Relaxed structures from a DFT study of the Σ41 (443)[1-10] symmetric tilt grain boundary in bcc Ta

They can include metastable forms and reference structures, such as a clean host or a free molecule. Learned potentials proposed many of the starting structures, and made any amorphous part.

One form of the boundary (Ta94), relaxed in r2SCAN:
94
Lattice="4.6737 0 0 2.3369 14.9632 0 0 0 24.4887" pbc="T T T"
Ta 2.337 8.285 0.217
Ta 2.337 2.729 0.58
Ta 4.674 12.281 0.645
Ta 4.674 6.762 1.121
Ta 4.674 1.287 1.314
Ta 2.337 10.84 1.419
Ta 2.337 5.275 1.9
Ta 4.674 14.812 2.056
Ta 4.674 9.393 2.195
Ta 4.674 3.814 2.664
Ta 2.337 13.356 2.763
Ta 2.337 7.902 3.009
Ta 2.337 2.388 3.449
Ta 4.674 11.939 3.551
Ta 4.674 6.405 3.894
Ta 4.674 0.926 4.128
Ta 2.337 10.449 4.181
Ta 2.337 4.91 4.715
Ta 4.674 14.477 4.988
Ta 4.674 9.04 5.097
Ta 4.674 3.473 5.494
Ta 2.337 12.969 5.492
Ta 2.337 7.486 5.711
Ta 2.337 2.076 6.454
Ta 4.674 11.606 6.709
Ta 4.674 0.553 6.806
Ta 4.674 6.052 6.791
Ta 2.337 10.043 6.801
Ta 2.337 4.626 7.695
Ta 2.337 12.801 8.102
Ta 4.674 3.263 8.223
Ta 2.337 7.316 8.296
Ta 4.674 8.905 8.251
Ta 4.674 14.375 8.254
Ta 4.674 0.753 9.439
Ta 2.337 10.336 9.374
Ta 4.674 6.245 9.683
Ta 2.337 2.334 9.87
Ta 4.674 11.874 9.905
Ta 2.337 7.882 10.75
Ta 2.337 13.272 10.761
Ta 4.674 3.701 10.881
Ta 4.674 9.339 11.313
Ta 4.674 14.779 11.401
Ta 2.337 5.209 11.514
Ta 2.337 10.774 12.08
Ta 4.674 1.221 12.187
Ta 4.674 6.679 12.461
Ta 4.674 12.234 12.825
Ta 2.337 2.682 12.889
Ta 2.337 8.201 13.365
Ta 2.337 13.677 13.559
Ta 4.674 4.123 13.664
Ta 4.674 9.689 14.145
Ta 2.337 0.152 14.3
Ta 2.337 5.571 14.439
Ta 2.337 11.149 14.908
Ta 4.674 1.607 15.007
Ta 4.674 7.061 15.254
Ta 4.674 12.576 15.693
Ta 2.337 3.024 15.795
Ta 2.337 8.559 16.138
Ta 4.674 4.515 16.426
Ta 2.337 14.037 16.372
Ta 4.674 10.053 16.959
Ta 2.337 0.487 17.232
Ta 2.337 5.923 17.342
Ta 4.674 1.994 17.736
Ta 2.337 11.49 17.738
Ta 4.674 7.478 17.955
Ta 4.674 12.887 18.698
Ta 2.337 3.358 18.954
Ta 4.674 4.92 19.045
Ta 2.337 8.911 19.035
Ta 2.337 14.41 19.05
Ta 4.674 10.337 19.94
Ta 4.674 2.162 20.346
Ta 2.337 0.588 20.498
Ta 2.337 6.058 20.495
Ta 4.674 7.647 20.54
Ta 2.337 11.7 20.467
Ta 4.674 4.627 21.619
Ta 2.337 14.21 21.684
Ta 2.337 8.719 21.928
Ta 2.337 3.089 22.149
Ta 4.674 12.629 22.114
Ta 4.674 1.691 23.006
Ta 4.674 7.081 22.994
Ta 2.337 11.262 23.125
Ta 2.337 0.185 23.645
Ta 2.337 5.624 23.557
Ta 4.674 9.754 23.758
Ta 4.674 4.189 24.324
Ta 2.337 13.742 24.431

One form of the boundary (Ta98), relaxed in r2SCAN:
98
Lattice="4.6737 0 0 2.3369 14.9632 0 0 0 25.51" pbc="T T T"
Ta 4.674 13.65 0.36
Ta 4.674 8.199 0.546
Ta 4.674 2.711 0.672
Ta 2.337 12.199 1.153
Ta 2.337 6.74 1.266
Ta 2.337 1.217 1.572
Ta 4.674 10.741 1.89
Ta 4.674 5.284 1.983
Ta 2.337 14.719 2.5
Ta 2.337 9.309 2.681
Ta 2.337 3.844 2.755
Ta 4.674 13.222 3.173
Ta 4.674 2.404 3.309
Ta 4.674 7.806 3.302
Ta 2.337 6.393 4.172
Ta 2.337 11.854 4.189
Ta 2.337 0.777 4.373
Ta 4.674 10.27 4.615
Ta 4.674 4.854 4.689
Ta 4.674 1.842 5.762
Ta 2.337 3.422 5.819
Ta 2.337 8.917 5.818
Ta 4.674 12.774 5.849
Ta 4.674 7.337 5.936
Ta 2.337 14.14 6.377
Ta 4.674 10.076 7.249
Ta 2.337 0.588 7.295
Ta 4.674 4.573 7.262
Ta 2.337 6.137 7.346
Ta 2.337 11.612 7.615
Ta 4.674 2.011 8.346
Ta 4.674 7.516 8.528
Ta 4.674 12.995 8.6
Ta 2.337 3.531 8.957
Ta 2.337 9.016 9.032
Ta 2.337 14.432 9.392
Ta 4.674 4.957 9.859
Ta 4.674 10.45 9.914
Ta 2.337 0.937 10.243
Ta 2.337 6.434 10.461
Ta 2.337 11.916 10.622
Ta 4.674 2.394 11.072
Ta 4.674 7.873 11.218
Ta 4.674 13.365 11.455
Ta 2.337 3.842 11.837
Ta 2.337 9.321 11.931
Ta 2.337 14.837 12.292
Ta 4.674 5.322 12.586
Ta 4.674 10.789 12.687
Ta 2.337 1.313 13.115
Ta 2.337 6.764 13.301
Ta 2.337 12.252 13.427
Ta 4.674 2.764 13.908
Ta 4.674 8.223 14.021
Ta 4.674 13.746 14.327
Ta 2.337 4.222 14.645
Ta 2.337 9.679 14.738
Ta 4.674 0.244 15.255
Ta 4.674 5.654 15.436
Ta 4.674 11.119 15.51
Ta 2.337 1.741 15.928
Ta 2.337 7.157 16.057
Ta 2.337 12.559 16.064
Ta 4.674 3.109 16.944
Ta 4.674 8.57 16.927
Ta 4.674 14.186 17.128
Ta 2.337 4.693 17.37
Ta 2.337 10.11 17.444
Ta 2.337 13.121 18.517
Ta 2.337 2.189 18.604
Ta 4.674 6.046 18.573
Ta 4.674 11.541 18.574
Ta 2.337 7.627 18.691
Ta 4.674 0.823 19.132
Ta 2.337 4.887 20.004
Ta 2.337 10.39 20.017
Ta 4.674 14.375 20.05
Ta 4.674 8.826 20.101
Ta 4.674 3.352 20.37
Ta 2.337 12.952 21.101
Ta 2.337 7.448 21.283
Ta 2.337 1.968 21.355
Ta 4.674 11.432 21.712
Ta 4.674 5.947 21.787
Ta 4.674 0.531 22.147
Ta 2.337 10.006 22.614
Ta 2.337 4.513 22.669
Ta 4.674 14.026 22.998
Ta 4.674 8.53 23.216
Ta 4.674 3.047 23.377
Ta 2.337 12.569 23.827
Ta 2.337 7.09 23.973
Ta 2.337 1.598 24.21
Ta 4.674 11.122 24.592
Ta 4.674 5.642 24.686
Ta 4.674 0.126 25.047
Ta 2.337 9.641 25.341
Ta 2.337 4.174 25.442

One form of the boundary (Ta194), relaxed in r2SCAN:
194
Lattice="9.3474 0 0 2.3369 14.9632 0 0 0 25.279" pbc="T T T"
Ta 1.155 6.349 0.083
Ta 5.857 6.35 0.084
Ta 1.162 0.874 0.336
Ta 5.848 0.859 0.353
Ta 8.179 10.313 0.505
Ta 3.506 10.322 0.595
Ta 8.179 4.866 0.824
Ta 3.506 4.904 0.95
Ta 5.842 14.357 1.089
Ta 10.517 14.361 1.094
Ta 5.832 8.862 1.351
Ta 10.528 8.859 1.352
Ta 1.162 3.443 1.661
Ta 5.848 3.443 1.66
Ta 3.504 12.898 1.779
Ta 8.182 12.893 1.806
Ta 8.179 7.37 2.116
Ta 3.507 7.455 2.266
Ta 3.51 1.976 2.415
Ta 8.175 1.974 2.403
Ta 5.812 11.414 2.601
Ta 10.548 11.41 2.603
Ta 1.17 5.968 2.952
Ta 5.841 5.967 2.954
Ta 1.166 0.524 3.128
Ta 5.845 0.504 3.141
Ta 8.179 9.953 3.255
Ta 3.506 9.958 3.549
Ta 8.178 4.536 3.747
Ta 3.507 4.562 3.808
Ta 5.86 14.024 3.904
Ta 10.5 14.024 3.912
Ta 5.855 8.457 4.21
Ta 10.503 8.458 4.21
Ta 1.172 3.064 4.436
Ta 5.839 3.052 4.434
Ta 3.507 12.624 4.436
Ta 8.18 12.519 4.51
Ta 8.178 7.011 5.084
Ta 3.505 1.651 5.319
Ta 8.181 1.663 5.324
Ta 3.506 7.153 5.366
Ta 5.738 11.021 5.467
Ta 10.622 11.021 5.465
Ta 1.18 5.541 5.721
Ta 5.831 5.539 5.722
Ta 1.168 0.13 5.833
Ta 5.844 0.11 5.83
Ta 8.179 9.673 5.836
Ta 3.508 4.208 6.945
Ta 3.505 12.101 6.93
Ta 8.177 4.208 6.97
Ta 5.93 8.063 6.991
Ta 10.427 8.063 6.991
Ta 5.825 13.675 6.959
Ta 10.535 13.676 6.959
Ta 1.162 2.638 7.088
Ta 5.85 2.618 7.081
Ta 8.18 12.156 7.097
Ta 3.506 9.384 7.542
Ta 8.179 9.396 8.318
Ta 1.191 5.364 8.379
Ta 5.82 5.357 8.378
Ta 3.506 14.845 8.412
Ta 8.18 14.839 8.414
Ta 3.501 1.437 8.506
Ta 8.184 1.45 8.513
Ta 5.784 10.869 8.481
Ta 10.575 10.868 8.482
Ta 3.506 6.898 8.811
Ta 8.177 6.76 9.018
Ta 3.507 12.267 9.512
Ta 1.169 2.826 9.698
Ta 5.841 2.822 9.691
Ta 8.177 12.265 9.659
Ta 5.812 8.252 9.83
Ta 10.545 8.255 9.831
Ta 5.831 13.794 10.107
Ta 10.528 13.788 10.101
Ta 3.505 4.325 10.241
Ta 8.179 4.317 10.287
Ta 3.506 9.719 10.588
Ta 8.177 9.685 10.879
Ta 1.169 0.264 11.013
Ta 5.842 0.259 11.014
Ta 1.165 5.733 11.132
Ta 5.844 5.73 11.132
Ta 5.81 11.172 11.461
Ta 10.548 11.17 11.462
Ta 3.505 1.743 11.624
Ta 8.178 1.736 11.62
Ta 3.505 7.21 11.836
Ta 8.177 7.132 11.966
Ta 3.509 12.637 12.236
Ta 8.175 12.638 12.298
Ta 1.168 3.194 12.423
Ta 5.841 3.192 12.418
Ta 5.828 8.613 12.724
Ta 10.529 8.614 12.723
Ta 5.836 14.104 12.993
Ta 10.522 14.089 12.976
Ta 3.505 4.65 13.144
Ta 8.178 4.641 13.235
Ta 3.505 10.097 13.463
Ta 8.178 10.059 13.589
Ta 1.167 0.603 13.734
Ta 5.842 0.606 13.728
Ta 1.156 6.105 13.991
Ta 5.853 6.101 13.991
Ta 5.836 11.52 14.3
Ta 10.522 11.521 14.3
Ta 3.502 2.071 14.445
Ta 8.18 2.065 14.419
Ta 3.506 7.594 14.756
Ta 8.177 7.508 14.905
Ta 3.51 12.989 15.043
Ta 8.175 12.988 15.054
Ta 5.873 3.549 15.24
Ta 1.136 3.553 15.243
Ta 5.843 8.996 15.593
Ta 10.514 8.995 15.591
Ta 10.518 14.439 15.768
Ta 5.839 14.459 15.781
Ta 3.505 5.01 15.894
Ta 8.178 5.006 16.189
Ta 3.506 10.427 16.386
Ta 8.178 10.401 16.448
Ta 5.824 0.939 16.543
Ta 1.184 0.939 16.551
Ta 1.181 6.505 16.849
Ta 5.829 6.506 16.85
Ta 8.177 2.339 17.075
Ta 3.505 2.444 17.15
Ta 5.846 11.911 17.074
Ta 10.513 11.899 17.075
Ta 3.506 7.952 17.723
Ta 8.179 7.81 18.006
Ta 3.504 13.3 17.963
Ta 8.18 13.312 17.958
Ta 1.063 3.943 18.104
Ta 5.946 3.942 18.106
Ta 5.853 9.424 18.362
Ta 10.504 9.422 18.361
Ta 3.506 5.29 18.475
Ta 10.516 14.833 18.473
Ta 5.84 14.853 18.469
Ta 1.149 1.288 19.599
Ta 5.859 1.288 19.598
Ta 8.179 2.862 19.569
Ta 1.257 6.901 19.63
Ta 5.754 6.9 19.631
Ta 3.507 10.756 19.609
Ta 8.176 10.756 19.584
Ta 3.504 2.807 19.737
Ta 5.834 12.345 19.72
Ta 10.523 12.325 19.728
Ta 8.179 5.579 20.181
Ta 3.505 5.567 20.958
Ta 5.864 9.606 21.018
Ta 10.494 9.6 21.019
Ta 3.505 0.124 21.054
Ta 8.178 0.118 21.052
Ta 1.109 4.095 21.122
Ta 5.9 4.095 21.121
Ta 8.183 13.526 21.145
Ta 3.5 13.513 21.153
Ta 8.179 8.066 21.45
Ta 3.507 8.204 21.658
Ta 8.177 2.696 22.151
Ta 3.507 2.699 22.299
Ta 5.843 12.141 22.33
Ta 10.515 12.137 22.338
Ta 1.139 6.708 22.47
Ta 5.873 6.711 22.47
Ta 1.156 1.176 22.74
Ta 5.853 1.169 22.746
Ta 3.506 10.646 22.927
Ta 8.179 10.638 22.88
Ta 8.179 5.244 23.227
Ta 3.507 5.278 23.518
Ta 5.843 14.704 23.653
Ta 10.515 14.7 23.653
Ta 5.84 9.233 23.772
Ta 10.519 9.23 23.772
Ta 1.136 3.793 24.101
Ta 5.875 3.792 24.101
Ta 3.507 13.227 24.26
Ta 8.179 13.22 24.264
Ta 8.179 7.753 24.476
Ta 3.507 7.831 24.605
Ta 3.509 2.325 24.938
Ta 8.175 2.327 24.875
Ta 5.844 11.771 25.057
Ta 10.516 11.769 25.062

One form of the boundary (Ta196), relaxed in r2SCAN:
196
Lattice="9.3474 0 0 -2.3369 14.9632 0 0 0 25.5242" pbc="T T T"
Ta 0.003 9.2 0.018
Ta 0.039 3.693 0.17
Ta 4.648 3.692 0.171
Ta 2.314 13.172 0.485
Ta 7.047 13.173 0.488
Ta 2.339 7.724 0.621
Ta 7.019 7.712 0.634
Ta 7.019 2.201 0.721
Ta 2.342 2.261 1.034
Ta 4.682 11.703 1.256
Ta 0.012 6.298 1.54
Ta 4.669 6.285 1.544
Ta 0.006 11.758 1.461
Ta 0.077 0.795 1.772
Ta 4.608 0.796 1.771
Ta 7.017 4.766 2.011
Ta 2.37 10.268 1.965
Ta 6.99 10.266 1.978
Ta 2.34 4.791 2.14
Ta 4.68 14.259 2.273
Ta 0.004 14.345 2.842
Ta 4.674 8.866 3.083
Ta 0.065 3.399 3.183
Ta 4.613 3.398 3.188
Ta 2.329 7.352 3.238
Ta -0.001 8.909 3.154
Ta 7.015 1.913 3.299
Ta 7.016 7.329 3.253
Ta 2.352 12.843 3.292
Ta 7 12.84 3.297
Ta 2.339 1.945 4.101
Ta 4.675 11.448 4.328
Ta 7.011 4.648 4.581
Ta 2.268 10.112 4.605
Ta 7.072 10.084 4.619
Ta 0.021 0.644 4.674
Ta 4.654 0.642 4.672
Ta 2.335 4.651 4.736
Ta 0.009 6.19 4.728
Ta 4.66 6.195 4.731
Ta -0.01 11.77 4.78
Ta 4.675 14.167 4.837
Ta 7.007 2.139 5.834
Ta 2.324 7.609 5.835
Ta 7.015 7.574 5.854
Ta 2.331 13.038 6.068
Ta 7.005 13.034 6.071
Ta 0.093 3.549 6.224
Ta 4.576 3.555 6.228
Ta 4.669 9.122 6.34
Ta -0.005 9.141 6.39
Ta -0.005 14.687 6.421
Ta 7.009 5.05 7.172
Ta 2.33 5.166 7.245
Ta 2.308 10.534 7.269
Ta 7.027 10.52 7.277
Ta 4.664 14.636 7.291
Ta 0.039 1.045 7.578
Ta 4.621 1.048 7.577
Ta -0.023 6.562 7.809
Ta 4.688 6.572 7.791
Ta -0.009 12.062 7.894
Ta 4.669 11.945 7.991
Ta 2.33 2.526 8.205
Ta 7.005 2.538 8.484
Ta 2.332 8.027 8.57
Ta 7.007 7.993 8.575
Ta 2.302 13.455 8.824
Ta 7.028 13.454 8.822
Ta 0.019 3.983 9.113
Ta 4.643 3.985 9.107
Ta -0.012 9.467 9.321
Ta 4.673 9.459 9.31
Ta 2.329 0.011 9.504
Ta 7.005 5.435 9.915
Ta 2.332 5.459 9.917
Ta 4.666 14.925 9.85
Ta 2.339 10.913 10.078
Ta 6.995 10.916 10.08
Ta 0.029 1.449 10.418
Ta 4.631 1.449 10.417
Ta -0.008 6.9 10.648
Ta 4.671 6.907 10.633
Ta -0.007 12.382 10.769
Ta 4.667 12.312 10.932
Ta 2.329 2.903 11.146
Ta 7.005 2.885 11.286
Ta 2.33 8.379 11.393
Ta 7.006 8.354 11.394
Ta 2.345 13.835 11.666
Ta 6.989 13.838 11.665
Ta -0.012 4.344 11.97
Ta 4.673 4.344 11.959
Ta -0.012 9.821 12.103
Ta 4.672 9.806 12.159
Ta 2.33 0.367 12.34
Ta 7.005 0.293 12.612
Ta 2.329 5.789 12.734
Ta 7.007 5.764 12.78
Ta 2.363 11.271 12.933
Ta 6.972 11.271 12.932
Ta 4.697 1.791 13.247
Ta -0.037 1.79 13.25
Ta 4.672 7.239 13.383
Ta -0.009 7.251 13.396
Ta -0.008 12.762 13.483
Ta 4.669 12.702 13.796
Ta 2.328 3.261 14.018
Ta 7.005 3.206 14.223
Ta 2.342 8.679 14.306
Ta 6.998 8.665 14.302
Ta 2.402 14.167 14.533
Ta 6.933 14.168 14.534
Ta 0.021 4.697 14.74
Ta 4.641 4.695 14.727
Ta -0.006 10.197 14.773
Ta 4.67 10.173 14.902
Ta 2.331 0.705 15.036
Ta 7.006 0.618 15.604
Ta 2.337 6.097 15.845
Ta 7.012 6.054 15.916
Ta 6.945 11.564 15.945
Ta -0.006 7.635 16.015
Ta 4.682 7.611 16
Ta 2.397 11.566 15.95
Ta 0.011 2.123 16.059
Ta 4.658 2.12 16.054
Ta -0.005 13.05 16.061
Ta 4.672 13.018 16.863
Ta 2.335 3.515 17.09
Ta 0 10.316 17.343
Ta -0.061 4.879 17.382
Ta 4.743 4.851 17.368
Ta 2.356 14.321 17.434
Ta 6.99 14.319 17.436
Ta 7.02 3.193 17.542
Ta 2.35 8.768 17.493
Ta 7.002 8.773 17.49
Ta 4.675 10.312 17.498
Ta 2.336 0.797 17.599
Ta -0.004 7.389 18.616
Ta 4.687 7.354 18.597
Ta 0.003 12.824 18.596
Ta 0.005 1.929 18.833
Ta 4.68 1.925 18.83
Ta 2.435 11.408 18.99
Ta 6.917 11.414 18.986
Ta 2.342 5.841 19.102
Ta 7.016 0.276 19.183
Ta 7.015 5.823 19.152
Ta 0.001 9.913 19.935
Ta -0.017 4.444 20.039
Ta 4.703 4.429 20.031
Ta 4.681 9.797 20.007
Ta 2.347 0.328 20.053
Ta 2.389 13.916 20.339
Ta 6.972 13.919 20.34
Ta 2.323 8.392 20.553
Ta 7.033 8.401 20.571
Ta 7.02 2.901 20.656
Ta 2.342 3.018 20.753
Ta 4.68 12.438 20.967
Ta 0.006 12.425 21.246
Ta 4.679 6.937 21.332
Ta 0.004 6.971 21.337
Ta -0.018 1.509 21.585
Ta 4.708 1.509 21.586
Ta 2.367 10.978 21.869
Ta 6.991 10.98 21.875
Ta 2.338 5.504 22.072
Ta 7.023 5.496 22.083
Ta 4.682 14.953 22.266
Ta 2.344 0.039 22.613
Ta 0.006 9.528 22.677
Ta 4.679 9.504 22.679
Ta 0.016 4.047 22.842
Ta 4.671 4.05 22.84
Ta 2.38 13.514 23.179
Ta 6.982 13.514 23.18
Ta 2.34 8.057 23.396
Ta 7.019 8.064 23.411
Ta 7.017 2.582 23.531
Ta 2.343 2.652 23.694
Ta 4.681 12.06 23.908
Ta 0.006 12.078 24.048
Ta 0.005 6.609 24.156
Ta 4.681 6.585 24.155
Ta 0.021 1.125 24.427
Ta 4.666 1.129 24.428
Ta 2.338 10.619 24.722
Ta 7.023 10.619 24.732
Ta 7.023 5.142 24.866
Ta 2.339 5.157 24.922
Ta 4.681 14.596 25.102
Ta 0.006 14.67 25.374
Ta 4.682 9.174 25.496

The cleaved cell (Ta98, net moment 1.3 μB), relaxed in r2SCAN:
98
Lattice="4.6737 0 0 2.3369 14.9632 0 0 0 38.51" pbc="T T F"
Ta 4.674 1.793 7.033
Ta 4.674 7.185 7.255
Ta 4.674 12.67 7.532
Ta 2.337 3.244 7.584
Ta 2.337 8.721 7.802
Ta 2.337 14.168 8.042
Ta 4.674 4.539 8.27
Ta 4.674 10.006 8.529
Ta 2.337 0.62 8.692
Ta 2.337 6.114 8.883
Ta 2.337 11.608 9.111
Ta 4.674 2.078 9.634
Ta 4.674 7.519 9.826
Ta 4.674 13.042 10.11
Ta 2.337 3.559 10.343
Ta 2.337 9.014 10.529
Ta 2.337 14.505 10.832
Ta 4.674 4.99 11.072
Ta 4.674 10.47 11.302
Ta 2.337 0.991 11.623
Ta 2.337 6.429 11.83
Ta 2.337 11.934 12.048
Ta 4.674 2.471 12.4
Ta 4.674 7.907 12.575
Ta 4.674 13.419 12.888
Ta 2.337 3.895 13.183
Ta 2.337 9.342 13.332
Ta 2.337 14.902 13.69
Ta 4.674 5.35 13.911
Ta 4.674 10.803 14.086
Ta 2.337 1.361 14.486
Ta 2.337 6.784 14.678
Ta 2.337 12.29 14.824
Ta 4.674 2.803 15.31
Ta 4.674 8.237 15.427
Ta 4.674 13.791 15.738
Ta 2.337 4.264 16.02
Ta 2.337 9.7 16.135
Ta 4.674 0.279 16.64
Ta 4.674 5.662 16.819
Ta 4.674 11.135 16.912
Ta 2.337 1.779 17.286
Ta 2.337 7.176 17.441
Ta 2.337 12.582 17.45
Ta 4.674 8.574 18.33
Ta 4.674 3.125 18.358
Ta 4.674 14.218 18.531
Ta 2.337 4.712 18.747
Ta 2.337 10.111 18.828
Ta 2.337 13.124 19.903
Ta 2.337 2.189 19.969
Ta 4.674 6.037 19.97
Ta 4.674 11.54 19.969
Ta 2.337 7.619 20.086
Ta 4.674 0.828 20.561
Ta 2.337 4.858 21.387
Ta 2.337 10.371 21.402
Ta 4.674 14.367 21.442
Ta 4.674 8.806 21.497
Ta 4.674 3.341 21.809
Ta 2.337 12.943 22.48
Ta 2.337 1.962 22.736
Ta 2.337 7.418 22.674
Ta 4.674 11.414 23.082
Ta 4.674 5.929 23.194
Ta 4.674 0.537 23.539
Ta 2.337 9.984 23.997
Ta 2.337 4.497 24.072
Ta 4.674 14.026 24.375
Ta 4.674 8.509 24.611
Ta 4.674 3.052 24.821
Ta 2.337 12.56 25.198
Ta 2.337 7.063 25.377
Ta 2.337 1.613 25.601
Ta 4.674 11.112 25.957
Ta 4.674 5.625 26.116
Ta 4.674 0.155 26.418
Ta 2.337 9.616 26.736
Ta 2.337 4.138 26.899
Ta 4.674 13.662 27.208
Ta 4.674 8.162 27.452
Ta 4.674 2.699 27.685
Ta 2.337 12.206 27.992
Ta 2.337 6.732 28.186
Ta 2.337 1.253 28.412
Ta 4.674 10.714 28.696
Ta 4.674 5.247 28.878
Ta 2.337 14.784 29.399
Ta 2.337 9.308 29.645
Ta 2.337 3.79 29.815
Ta 4.674 13.194 29.996
Ta 4.674 7.713 30.245
Ta 4.674 2.371 30.47
Ta 2.337 11.92 30.737
Ta 2.337 6.419 30.93
Ta 2.337 0.88 30.997
Ta 4.674 10.372 31.261
Ta 4.674 4.963 31.477

The cleaved cell (Ta98, net moment 2.4 μB), relaxed in r2SCAN:
98
Lattice="4.6737 0 0 2.3369 14.9632 0 0 0 38.51" pbc="T T F"
Ta 4.674 4.268 6.533
Ta 2.337 5.751 7.141
Ta 4.674 1.754 7.653
Ta 4.674 7.117 7.802
Ta 2.337 3.247 8.235
Ta 4.674 12.686 8.274
Ta 2.337 8.63 8.55
Ta 2.337 14.136 8.79
Ta 4.674 4.627 9.135
Ta 4.674 10.027 9.255
Ta 2.337 0.593 9.404
Ta 2.337 6.106 9.852
Ta 2.337 11.58 9.866
Ta 4.674 2.086 10.306
Ta 4.674 7.572 10.56
Ta 4.674 13.054 10.866
Ta 2.337 3.532 11.107
Ta 2.337 9.057 11.291
Ta 2.337 14.524 11.577
Ta 4.674 5.02 11.879
Ta 4.674 10.49 12.046
Ta 2.337 1.004 12.361
Ta 2.337 6.494 12.636
Ta 2.337 11.954 12.798
Ta 4.674 2.471 13.146
Ta 4.674 7.946 13.365
Ta 4.674 13.444 13.643
Ta 2.337 3.922 13.941
Ta 2.337 9.38 14.122
Ta 2.337 14.93 14.45
Ta 4.674 5.379 14.715
Ta 4.674 10.84 14.853
Ta 2.337 1.392 15.241
Ta 2.337 6.821 15.46
Ta 2.337 12.32 15.573
Ta 4.674 2.825 16.069
Ta 4.674 8.273 16.197
Ta 4.674 13.825 16.491
Ta 2.337 4.293 16.775
Ta 2.337 9.736 16.91
Ta 4.674 0.318 17.399
Ta 4.674 5.695 17.596
Ta 4.674 11.171 17.68
Ta 2.337 1.811 18.051
Ta 2.337 7.21 18.218
Ta 2.337 12.618 18.196
Ta 4.674 3.157 19.131
Ta 4.674 8.607 19.107
Ta 4.674 14.252 19.285
Ta 2.337 4.752 19.508
Ta 2.337 10.148 19.593
Ta 2.337 13.154 20.649
Ta 2.337 2.218 20.733
Ta 4.674 11.573 20.737
Ta 4.674 6.07 20.751
Ta 2.337 7.655 20.863
Ta 4.674 0.859 21.321
Ta 2.337 4.884 22.146
Ta 2.337 10.395 22.167
Ta 4.674 14.394 22.199
Ta 4.674 8.824 22.29
Ta 4.674 3.37 22.587
Ta 2.337 12.967 23.227
Ta 2.337 1.986 23.494
Ta 2.337 7.424 23.456
Ta 4.674 11.43 23.845
Ta 4.674 5.95 23.995
Ta 4.674 0.559 24.294
Ta 2.337 4.514 24.834
Ta 2.337 9.989 24.76
Ta 4.674 14.051 25.123
Ta 4.674 8.502 25.421
Ta 4.674 3.08 25.587
Ta 2.337 12.572 25.934
Ta 2.337 7.052 26.186
Ta 2.337 1.641 26.366
Ta 4.674 11.114 26.698
Ta 4.674 5.63 26.909
Ta 4.674 0.15 27.16
Ta 2.337 9.605 27.477
Ta 2.337 4.183 27.68
Ta 4.674 13.67 27.96
Ta 4.674 8.131 28.247
Ta 4.674 2.695 28.411
Ta 2.337 12.221 28.719
Ta 2.337 1.249 29.144
Ta 2.337 6.7 29.146
Ta 4.674 10.704 29.413
Ta 4.674 5.16 29.699
Ta 2.337 14.773 30.126
Ta 2.337 9.334 30.324
Ta 2.337 3.743 30.484
Ta 4.674 13.189 30.757
Ta 4.674 7.745 30.879
Ta 4.674 2.411 31.154
Ta 2.337 11.879 31.459
Ta 2.337 0.906 31.72
Ta 4.674 10.346 31.977
